Relaxed structures from a DFT study of Pt on Ru's site at the intrinsic stacking fault on (111) in Ru (Fm-3m)

They can include metastable forms, forms that only their symmetry keeps from distorting, and reference structures, such as a clean host or a free molecule. Many lattices were held, and may come from another functional. Learned potentials proposed many of the starting structures, and made any amorphous part.

A periodic cell with the fault and a point defect at one site (1 Pt and 131 Ru atoms), relaxed in r2SCAN:
132
Lattice="8.0307 -4.6366 0 0 9.2731 0 0 0 23.9451" pbc="T T T"
Ru 4.015 -2.319 0.043
Ru 6.692 -2.318 0.045
Ru 0.001 0.001 0.045
Ru 2.676 0.001 0.045
Ru 5.355 0.001 0.043
Ru 1.338 2.317 0.045
Ru 4.015 2.318 0.045
Ru 6.692 2.317 0.043
Ru -0.001 4.637 0.043
Ru 2.678 4.637 0.043
Ru 5.353 4.637 0.043
Ru 1.338 6.955 0.045
Ru 5.355 -3.09 2.225
Ru 1.338 -0.773 2.225
Ru 4.017 -0.774 2.23
Ru 6.692 -0.774 2.225
Ru -0.001 1.546 2.225
Ru 2.678 1.546 2.225
Ru 5.352 1.547 2.225
Ru 1.338 3.865 2.23
Ru 4.016 3.862 2.225
Ru 6.691 3.863 2.23
Ru 0.002 6.183 2.225
Ru 2.675 6.183 2.225
Ru 6.691 -3.864 4.414
Ru 5.347 -1.541 4.408
Ru 8.03 -1.545 4.414
Ru 1.338 0.773 4.415
Ru 4.017 0.773 4.414
Ru 6.692 0.773 4.42
Ru 2.678 3.092 4.414
Ru 5.361 3.095 4.408
Ru 1.338 5.401 4.408
Ru 4.015 5.409 4.42
Ru 0 7.726 4.414
Ru 2.677 7.726 4.414
Ru 6.696 -2.321 6.6
Ru 0.001 0 6.587
Ru 2.676 0 6.587
Ru 5.357 0 6.587
Ru 8.029 0.003 6.587
Ru 1.338 2.318 6.587
Ru 4.011 2.316 6.6
Ru 6.69 2.315 6.587
Ru 2.679 4.64 6.587
Ru 5.35 4.636 6.587
Ru 1.338 6.96 6.6
Ru 4.017 6.952 6.587
Ru 5.358 -3.087 8.793
Ru 8.002 -3.074 8.759
Ru 4.019 -0.775 8.803
Ru 6.691 -0.778 8.793
Ru 5.35 1.549 8.793
Ru 2.706 1.562 8.759
Ru 1.338 3.868 8.803
Ru 4.017 3.858 8.793
Ru 6.689 3.862 8.803
Ru 0.005 6.184 8.793
Ru 2.671 6.184 8.793
Ru 1.338 8.467 8.759
Pt 1.338 0.773 10.938
Ru 5.354 -1.546 10.964
Ru 8.021 -1.533 10.963
Ru 4.031 0.775 10.963
Ru 6.692 0.773 10.964
Ru 2.687 3.104 10.963
Ru 5.353 3.091 10.964
Ru 8.025 3.076 10.963
Ru 1.338 5.41 10.964
Ru 4.015 5.409 10.964
Ru 6.676 5.412 10.963
Ru 2.683 7.713 10.963
Ru 8.025 -3.088 13.103
Ru 4.017 -0.773 13.075
Ru 6.691 -0.77 13.075
Ru 2.683 1.549 13.103
Ru 5.357 1.546 13.075
Ru 8.029 1.543 13.075
Ru 1.338 3.865 13.075
Ru 4.017 3.866 13.075
Ru 6.691 3.863 13.075
Ru 2.678 6.179 13.075
Ru 5.351 6.182 13.075
Ru 1.338 8.494 13.103
Ru 6.691 -3.857 15.236
Ru 5.356 -1.547 15.238
Ru 8.025 -1.548 15.236
Ru 1.338 0.773 15.246
Ru 4.017 0.779 15.236
Ru 6.692 0.773 15.241
Ru 2.683 3.089 15.236
Ru 5.352 3.09 15.238
Ru 1.338 5.412 15.238
Ru 4.015 5.409 15.241
Ru 0.005 7.723 15.236
Ru 2.672 7.723 15.236
Ru 4.017 -2.317 17.447
Ru 6.693 -2.319 17.443
Ru 2.682 -0.003 17.447
Ru 5.354 -0.001 17.447
Ru 1.338 2.324 17.447
Ru 4.015 2.318 17.443
Ru 6.691 2.319 17.447
Ru 0.001 4.637 17.447
Ru 2.676 4.637 17.447
Ru 5.354 4.635 17.447
Ru 8.026 4.634 17.447
Ru 1.338 6.956 17.443
Ru 5.354 -3.092 19.618
Ru 1.338 -0.772 19.618
Ru 4.016 -0.773 19.618
Ru 6.693 -0.773 19.618
Ru 0.001 1.545 19.618
Ru 2.676 1.545 19.618
Ru 5.354 1.545 19.618
Ru 1.338 3.864 19.618
Ru 4.015 3.864 19.618
Ru 6.692 3.864 19.618
Ru 0 6.182 19.618
Ru 2.677 6.182 19.618
Ru 6.692 -3.864 21.805
Ru 2.677 -1.546 21.805
Ru 5.354 -1.545 21.807
Ru 1.338 0.773 21.804
Ru 4.016 0.773 21.805
Ru 6.692 0.773 21.806
Ru 0 3.091 21.805
Ru 2.677 3.091 21.805
Ru 5.354 3.091 21.807
Ru 1.338 5.409 21.807
Ru 4.015 5.409 21.806
Ru 0 7.727 21.805

A periodic cell with the fault and a point defect at one site (1 Pt and 131 Ru atoms), relaxed in r2SCAN:
132
Lattice="8.0307 -4.6366 0 0 9.2731 0 0 0 23.9451" pbc="T T T"
Ru 4.015 -2.318 0.043
Ru 6.693 -2.318 0.043
Ru 0 0 0.047
Ru 2.677 0 0.045
Ru 5.354 0 0.047
Ru 1.339 2.318 0.045
Ru 4.015 2.318 0.045
Ru 6.692 2.319 0.043
Ru 0 4.636 0.043
Ru 2.677 4.637 0.047
Ru 5.354 4.636 0.043
Ru 1.339 6.955 0.043
Ru 5.354 -3.091 2.235
Ru 1.338 -0.773 2.228
Ru 4.015 -0.773 2.228
Ru 6.688 -0.77 2.224
Ru 0 1.546 2.228
Ru 2.677 1.546 2.23
Ru 5.354 1.546 2.228
Ru 1.338 3.864 2.228
Ru 4.016 3.864 2.228
Ru 6.696 3.866 2.224
Ru 0 6.182 2.235
Ru 2.677 6.178 2.224
Ru 2.677 -1.544 4.426
Ru 5.355 -1.548 4.416
Ru 1.339 0.773 4.419
Ru 4.015 0.773 4.419
Ru 6.695 0.773 4.416
Ru 0.001 3.09 4.426
Ru 2.677 3.091 4.419
Ru 5.353 3.09 4.426
Ru 8.03 3.088 4.416
Ru 1.337 5.412 4.416
Ru 4.017 5.412 4.416
Ru 6.689 5.41 4.416
Ru 4.014 -2.316 6.59
Ru 6.695 -2.318 6.59
Ru 0.001 0.001 6.6
Ru 2.677 -0.018 6.566
Ru 5.353 0.001 6.6
Ru 1.322 2.328 6.566
Ru 4.031 2.328 6.566
Ru 6.689 2.318 6.59
Ru 0.001 4.634 6.59
Ru 2.677 4.635 6.6
Ru 5.352 4.634 6.59
Ru 1.34 6.957 6.59
Ru 5.354 -3.091 8.806
Ru 7.997 -3.095 8.798
Ru 4.036 -0.8 8.798
Ru 6.691 -0.772 8.8
Pt 2.677 1.546 8.78
Ru 5.388 1.541 8.798
Ru 1.325 3.895 8.798
Ru 4.029 3.895 8.798
Ru 6.694 3.865 8.8
Ru 0 6.182 8.806
Ru 2.677 6.18 8.8
Ru 1.318 8.473 8.798
Ru 6.691 -3.863 10.966
Ru 2.677 -1.542 10.964
Ru 5.354 -1.547 10.966
Ru 1.333 0.77 10.983
Ru 4.021 0.77 10.983
Ru 6.694 0.773 10.966
Ru 0.003 3.089 10.964
Ru 2.677 3.097 10.983
Ru 5.351 3.089 10.964
Ru 1.337 5.41 10.966
Ru 4.016 5.41 10.966
Ru 0 7.726 10.966
Ru 5.354 -3.091 13.072
Ru 8.029 -3.092 13.074
Ru 4.017 -0.773 13.074
Ru 6.694 -0.774 13.068
Ru 2.677 1.546 13.081
Ru 5.355 1.544 13.074
Ru 1.339 3.866 13.074
Ru 4.015 3.866 13.074
Ru 6.691 3.863 13.068
Ru 0 6.182 13.072
Ru 2.677 6.184 13.068
Ru 1.337 8.5 13.074
Ru 6.692 -3.865 15.234
Ru 2.677 -1.543 15.229
Ru 5.355 -1.545 15.234
Ru 1.337 0.772 15.234
Ru 4.017 0.772 15.234
Ru 6.692 0.772 15.234
Ru 0.002 3.09 15.229
Ru 2.677 3.092 15.234
Ru 5.352 3.09 15.229
Ru 1.339 5.41 15.234
Ru 4.015 5.41 15.234
Ru -0.001 7.728 15.234
Ru 4.016 -2.317 17.441
Ru 6.693 -2.319 17.441
Ru 2.677 0.001 17.442
Ru 5.356 -0.001 17.442
Ru 1.339 2.318 17.442
Ru 4.015 2.318 17.442
Ru 6.692 2.317 17.441
Ru 0.001 4.637 17.441
Ru 2.677 4.639 17.442
Ru 5.353 4.637 17.441
Ru 8.029 4.635 17.442
Ru 1.338 6.956 17.441
Ru 5.354 -3.091 19.612
Ru 1.339 -0.773 19.614
Ru 4.015 -0.773 19.614
Ru 6.693 -0.773 19.615
Ru 0 1.546 19.614
Ru 2.677 1.546 19.614
Ru 5.354 1.546 19.614
Ru 1.338 3.863 19.614
Ru 4.016 3.863 19.614
Ru 6.692 3.864 19.615
Ru 0 6.182 19.612
Ru 2.677 6.183 19.615
Ru 6.692 -3.864 21.805
Ru 2.677 -1.546 21.807
Ru 5.354 -1.545 21.805
Ru 1.339 0.773 21.805
Ru 4.015 0.773 21.805
Ru 6.692 0.773 21.805
Ru 0 3.091 21.807
Ru 2.677 3.091 21.805
Ru 5.354 3.091 21.807
Ru 1.338 5.409 21.805
Ru 4.015 5.409 21.805
Ru 0 7.728 21.805

A periodic cell with the fault and a point defect at one site (1 Pt and 131 Ru atoms), relaxed in r2SCAN:
132
Lattice="8.0307 -4.6366 0 0 9.2731 0 0 0 23.9451" pbc="T T T"
Ru 4.01 -2.315 0.036
Ru 6.692 -2.318 0.042
Ru 0 0 0.041
Ru 2.677 0 0.042
Ru 5.354 0 0.046
Ru 1.339 2.318 0.042
Ru 4.021 2.321 0.036
Ru 6.693 2.318 0.042
Ru 0 4.631 0.036
Ru 2.677 4.637 0.046
Ru 5.354 4.637 0.042
Ru 1.338 6.954 0.042
Ru 5.358 -3.093 2.236
Ru 1.338 -0.772 2.228
Ru 4.02 -0.773 2.223
Ru 6.69 -0.768 2.223
Ru 0 1.545 2.228
Ru 2.673 1.543 2.236
Ru 5.351 1.541 2.223
Ru 1.341 3.868 2.223
Ru 4.011 3.863 2.223
Ru 6.693 3.864 2.228
Ru 0 6.186 2.236
Ru 2.68 6.178 2.223
Ru 6.674 -3.853 4.39
Ru 2.674 -1.544 4.424
Ru 5.356 -1.549 4.416
Ru 1.356 0.783 4.39
Ru 4.011 0.773 4.416
Ru 6.694 0.776 4.416
Ru 0 3.088 4.424
Ru 2.675 3.088 4.416
Ru 5.357 3.093 4.424
Ru 1.337 5.413 4.416
Ru 4.019 5.409 4.416
Ru 0 7.707 4.39
Ru 4.015 -2.318 6.592
Ru 6.675 -2.29 6.594
Pt 0 0 6.603
Ru 2.71 0.001 6.594
Ru 5.354 0 6.591
Ru 1.356 2.347 6.594
Ru 4.016 2.319 6.592
Ru 6.677 2.289 6.594
Ru 0 4.636 6.592
Ru 2.677 4.637 6.591
Ru 5.321 4.638 6.594
Ru 1.354 6.926 6.594
Ru 5.357 -3.093 8.799
Ru 1.356 -0.783 8.827
Ru 4.01 -0.772 8.804
Ru 6.694 -0.778 8.804
Ru 2.674 1.544 8.799
Ru 5.357 1.55 8.804
Ru 0 1.566 8.827
Ru 1.337 3.859 8.804
Ru 4.021 3.865 8.804
Ru 6.675 3.854 8.827
Ru 0 6.186 8.799
Ru 2.673 6.186 8.804
Ru 6.691 -3.863 10.965
Ru 2.679 -1.547 10.961
Ru 5.353 -1.545 10.967
Ru 1.34 0.773 10.965
Ru 4.016 0.774 10.967
Ru 6.693 0.772 10.967
Ru 0 3.093 10.961
Ru 2.678 3.091 10.967
Ru 5.352 3.09 10.961
Ru 1.338 5.408 10.967
Ru 4.015 5.41 10.967
Ru 0 7.726 10.965
Ru 5.353 -3.091 13.071
Ru 1.339 -0.773 13.073
Ru 4.015 -0.772 13.074
Ru 6.692 -0.773 13.074
Ru 0 1.547 13.073
Ru 2.677 1.546 13.071
Ru 5.354 1.546 13.074
Ru 1.339 3.863 13.074
Ru 4.016 3.864 13.074
Ru 6.691 3.863 13.073
Ru 0 6.182 13.071
Ru 2.676 6.182 13.074
Ru 6.694 -3.865 15.235
Ru 2.677 -1.546 15.233
Ru 5.353 -1.544 15.236
Ru 1.337 0.772 15.235
Ru 4.018 0.773 15.236
Ru 6.691 0.771 15.236
Ru 0 3.091 15.233
Ru 2.678 3.093 15.236
Ru 5.354 3.091 15.233
Ru 1.34 5.407 15.236
Ru 4.013 5.409 15.236
Ru 0 7.729 15.235
Ru 4.016 -2.319 17.441
Ru 6.692 -2.319 17.441
Ru 0 0 17.441
Ru 2.676 0.001 17.441
Ru 5.354 0 17.44
Ru 1.339 2.317 17.441
Ru 4.015 2.318 17.441
Ru 6.693 2.318 17.441
Ru 0 4.637 17.441
Ru 2.677 4.637 17.44
Ru 5.354 4.637 17.441
Ru 1.337 6.955 17.441
Ru 5.353 -3.091 19.614
Ru 1.338 -0.773 19.613
Ru 4.015 -0.772 19.614
Ru 6.692 -0.773 19.614
Ru 0 1.545 19.613
Ru 2.677 1.546 19.614
Ru 5.354 1.545 19.614
Ru 1.339 3.864 19.614
Ru 4.015 3.864 19.614
Ru 6.693 3.864 19.613
Ru 0 6.182 19.614
Ru 2.677 6.182 19.614
Ru 6.693 -3.864 21.803
Ru 2.678 -1.546 21.806
Ru 5.354 -1.546 21.802
Ru 1.338 0.773 21.803
Ru 4.015 0.773 21.802
Ru 6.693 0.773 21.802
Ru 0 3.092 21.806
Ru 2.677 3.09 21.802
Ru 5.353 3.091 21.806
Ru 1.338 5.41 21.802
Ru 4.016 5.41 21.802
Ru 0 7.728 21.803

A periodic cell with the fault and a point defect at one site (1 Pt and 131 Ru atoms), relaxed in r2SCAN:
132
Lattice="8.0307 -4.6366 0 0 9.2731 0 0 0 23.9451" pbc="T T T"
Ru 4.014 -2.315 0.041
Ru 6.696 -2.319 0.041
Ru 0.002 0.001 0.047
Ru 2.677 -0.021 0.015
Ru 5.352 0.001 0.047
Ru 1.32 2.329 0.015
Ru 4.034 2.329 0.015
Ru 6.688 2.318 0.041
Ru 0.002 4.633 0.041
Ru 2.677 4.634 0.047
Ru 5.351 4.633 0.041
Ru 1.34 6.958 0.041
Ru 5.354 -3.091 2.23
Ru 7.998 -3.091 2.229
Ru 4.032 -0.801 2.229
Ru 6.692 -0.773 2.229
Pt 2.677 1.546 2.23
Ru 5.386 1.545 2.229
Ru 1.322 3.892 2.229
Ru 4.032 3.892 2.229
Ru 6.692 3.864 2.229
Ru 0 6.182 2.23
Ru 2.677 6.182 2.229
Ru 1.322 8.472 2.229
Ru 6.696 -3.863 4.424
Ru 2.677 -1.543 4.417
Ru 5.351 -1.543 4.424
Ru 1.32 0.762 4.448
Ru 4.034 0.762 4.448
Ru 6.689 0.774 4.424
Ru 0.003 3.09 4.417
Ru 2.677 3.112 4.448
Ru 5.351 3.09 4.417
Ru 1.339 5.406 4.424
Ru 4.014 5.406 4.424
Ru 0.003 7.73 4.424
Ru 6.69 -2.317 6.598
Ru 0.003 0.002 6.589
Ru 2.677 -0.001 6.593
Ru 5.351 0.002 6.589
Ru 8.028 0.002 6.598
Ru 1.338 2.319 6.593
Ru 4.016 2.319 6.593
Ru 6.695 2.32 6.598
Ru 2.677 4.633 6.589
Ru 5.356 4.638 6.598
Ru 1.338 6.952 6.598
Ru 4.016 6.952 6.598
Ru 5.354 -3.091 8.798
Ru 1.338 -0.773 8.804
Ru 4.016 -0.773 8.804
Ru 6.697 -0.775 8.808
Ru 0 1.545 8.804
Ru 2.677 1.546 8.804
Ru 5.354 1.545 8.804
Ru 1.339 3.864 8.804
Ru 4.015 3.864 8.804
Ru 6.688 3.861 8.808
Ru 0 6.182 8.798
Ru 2.677 6.188 8.808
Ru 6.692 -3.864 10.966
Ru 2.677 -1.546 10.963
Ru 5.354 -1.546 10.966
Ru 1.339 0.773 10.964
Ru 4.015 0.773 10.964
Ru 6.693 0.773 10.966
Ru -0.001 3.091 10.963
Ru 2.677 3.091 10.964
Ru 5.354 3.091 10.963
Ru 1.339 5.41 10.966
Ru 4.015 5.41 10.966
Ru 0 7.727 10.966
Ru 5.354 -3.091 13.071
Ru 1.339 -0.772 13.07
Ru 4.015 -0.772 13.07
Ru 6.693 -0.773 13.072
Ru 0 1.546 13.07
Ru 2.677 1.546 13.07
Ru 5.353 1.546 13.07
Ru 1.339 3.863 13.07
Ru 4.015 3.863 13.07
Ru 6.692 3.864 13.072
Ru 0 6.182 13.071
Ru 2.677 6.182 13.072
Ru 6.692 -3.864 15.233
Ru 2.677 -1.546 15.233
Ru 5.354 -1.546 15.233
Ru 1.339 0.773 15.233
Ru 4.015 0.773 15.233
Ru 6.692 0.773 15.233
Ru 0 3.091 15.233
Ru 2.677 3.091 15.233
Ru 5.354 3.091 15.233
Ru 1.338 5.409 15.233
Ru 4.016 5.409 15.233
Ru 0 7.728 15.233
Ru 4.015 -2.318 17.438
Ru 6.692 -2.318 17.438
Ru 0 0 17.441
Ru 2.677 0.001 17.439
Ru 5.354 0 17.441
Ru 1.339 2.318 17.439
Ru 4.015 2.318 17.439
Ru 6.692 2.319 17.438
Ru 0 4.636 17.438
Ru 2.677 4.637 17.441
Ru 5.354 4.636 17.438
Ru 1.339 6.955 17.438
Ru 5.354 -3.091 19.616
Ru 1.339 -0.774 19.611
Ru 4.015 -0.774 19.611
Ru 6.688 -0.77 19.606
Ru 0 1.546 19.611
Ru 2.677 1.546 19.611
Ru 5.354 1.546 19.611
Ru 1.337 3.864 19.611
Ru 4.016 3.864 19.611
Ru 6.697 3.866 19.606
Ru 0 6.182 19.616
Ru 2.677 6.177 19.606
Ru 2.677 -1.542 21.809
Ru 5.356 -1.548 21.799
Ru 1.339 0.773 21.804
Ru 4.015 0.773 21.804
Ru 6.696 0.772 21.799
Ru 0.003 3.089 21.809
Ru 2.677 3.091 21.804
Ru 5.351 3.089 21.809
Ru 8.029 3.088 21.799
Ru 1.337 5.413 21.799
Ru 4.017 5.413 21.799
Ru 6.689 5.409 21.799

A periodic cell with the fault and a point defect at one site (1 Pt and 131 Ru atoms), relaxed in r2SCAN:
132
Lattice="8.0307 -4.6366 0 0 9.2731 0 0 0 23.9451" pbc="T T T"
Ru 4.015 -2.318 0.044
Ru 6.676 -2.29 0.044
Pt 0 0 0.044
Ru 2.71 0 0.044
Ru 5.354 0 0.044
Ru 1.355 2.347 0.044
Ru 4.015 2.318 0.044
Ru 6.676 2.29 0.044
Ru 0 4.637 0.044
Ru 2.677 4.637 0.044
Ru 5.321 4.637 0.044
Ru 1.355 6.926 0.044
Ru 5.356 -3.092 2.227
Ru 4.011 -0.772 2.233
Ru 6.694 -0.777 2.233
Ru 2.675 1.544 2.227
Ru 5.357 1.549 2.233
Ru 1.337 3.86 2.233
Ru 4.02 3.864 2.233
Ru 0 6.184 2.227
Ru 2.674 6.186 2.233
Ru 1.357 -0.783 2.258
Ru 0 1.567 2.258
Ru 6.674 3.853 2.258
Ru 6.693 -3.864 4.42
Ru 2.674 -1.544 4.416
Ru 5.351 -1.543 4.424
Ru 1.338 0.773 4.42
Ru 4.019 0.774 4.424
Ru 6.691 0.769 4.424
Ru 0 3.087 4.416
Ru 2.679 3.094 4.424
Ru 5.357 3.093 4.416
Ru 1.339 5.406 4.424
Ru 4.012 5.41 4.424
Ru 0 7.728 4.42
Ru 4.019 -2.32 6.601
Ru 6.693 -2.317 6.595
Ru 0 0 6.595
Ru 2.677 -0.001 6.595
Ru 5.354 0 6.591
Ru 1.337 2.319 6.595
Ru 4.012 2.316 6.601
Ru 6.691 2.319 6.595
Ru 0 4.64 6.601
Ru 2.677 4.637 6.591
Ru 5.353 4.635 6.595
Ru 1.34 6.955 6.595
Ru 5.353 -3.091 8.8
Ru 1.338 -0.773 8.801
Ru 4.015 -0.773 8.803
Ru 6.693 -0.773 8.803
Ru 0 1.545 8.801
Ru 2.678 1.546 8.8
Ru 5.353 1.546 8.803
Ru 1.338 3.864 8.803
Ru 4.015 3.863 8.803
Ru 6.693 3.864 8.801
Ru 0 6.181 8.8
Ru 2.677 6.183 8.803
Ru 6.692 -3.864 10.963
Ru 2.677 -1.545 10.962
Ru 5.354 -1.546 10.964
Ru 1.338 0.773 10.963
Ru 4.015 0.773 10.964
Ru 6.692 0.773 10.964
Ru 0 3.091 10.962
Ru 2.677 3.091 10.964
Ru 5.354 3.091 10.962
Ru 1.338 5.41 10.964
Ru 4.016 5.409 10.964
Ru 0 7.728 10.963
Ru 5.354 -3.091 13.072
Ru 1.338 -0.773 13.071
Ru 4.015 -0.773 13.07
Ru 6.692 -0.773 13.07
Ru 0 1.545 13.071
Ru 2.677 1.545 13.072
Ru 5.354 1.546 13.07
Ru 1.338 3.863 13.07
Ru 4.016 3.864 13.07
Ru 6.692 3.864 13.071
Ru 0 6.182 13.072
Ru 2.677 6.182 13.07
Ru 6.693 -3.864 15.233
Ru 2.678 -1.546 15.234
Ru 5.353 -1.546 15.231
Ru 1.338 0.773 15.233
Ru 4.015 0.773 15.231
Ru 6.693 0.773 15.231
Ru 0 3.092 15.234
Ru 2.677 3.091 15.231
Ru 5.353 3.091 15.234
Ru 1.338 5.409 15.231
Ru 4.015 5.41 15.231
Ru 0 7.728 15.233
Ru 4.012 -2.316 17.433
Ru 6.691 -2.319 17.438
Ru 0 0 17.439
Ru 2.677 0.001 17.438
Ru 5.354 0 17.443
Ru 1.34 2.318 17.438
Ru 4.019 2.32 17.433
Ru 6.693 2.317 17.438
Ru 0 4.633 17.433
Ru 2.677 4.637 17.443
Ru 5.353 4.638 17.438
Ru 1.337 6.954 17.438
Ru 5.357 -3.093 19.618
Ru 1.338 -0.773 19.614
Ru 4.019 -0.774 19.609
Ru 6.691 -0.769 19.609
Ru 0 1.545 19.614
Ru 2.674 1.544 19.618
Ru 5.351 1.543 19.609
Ru 1.339 3.867 19.609
Ru 4.012 3.863 19.609
Ru 6.693 3.864 19.614
Ru 0 6.186 19.618
Ru 2.679 6.18 19.609
Ru 6.674 -3.853 21.776
Ru 2.675 -1.544 21.807
Ru 5.357 -1.549 21.801
Ru 1.357 0.783 21.776
Ru 4.011 0.772 21.801
Ru 6.694 0.777 21.801
Ru 0 3.089 21.807
Ru 2.674 3.087 21.801
Ru 5.356 3.092 21.807
Ru 1.337 5.413 21.801
Ru 4.02 5.409 21.801
Ru 0 7.706 21.776
